Relaxed structures from a DFT study of a free-standing (11-20) film of 3 cation layers cut from wurtzite (P63mc) AlN; bare

They can include metastable forms, forms that only their symmetry keeps from distorting, and reference structures, such as a clean host or a free molecule. Many lattices were held, and may come from another functional. Learned potentials proposed many of the starting structures, and made any amorphous part.

A film (6 Al and 6 N atoms), relaxed in r2SCAN+rVV10:
12
Lattice="4.9695 0 0 0 5.3723 0 0 0 17.1" pbc="T T F"
N 1.879 1.728 7.005
N 4.365 3.55 7.005
Al 0.105 1.903 7.152
Al 2.59 3.376 7.152
Al 4.962 4.446 8.55
Al 2.477 0.832 8.55
N 4.38 0.858 8.55
N 1.896 4.42 8.55
Al 0.105 1.902 9.949
Al 2.59 3.376 9.949
N 1.879 1.729 10.095
N 4.365 3.55 10.095
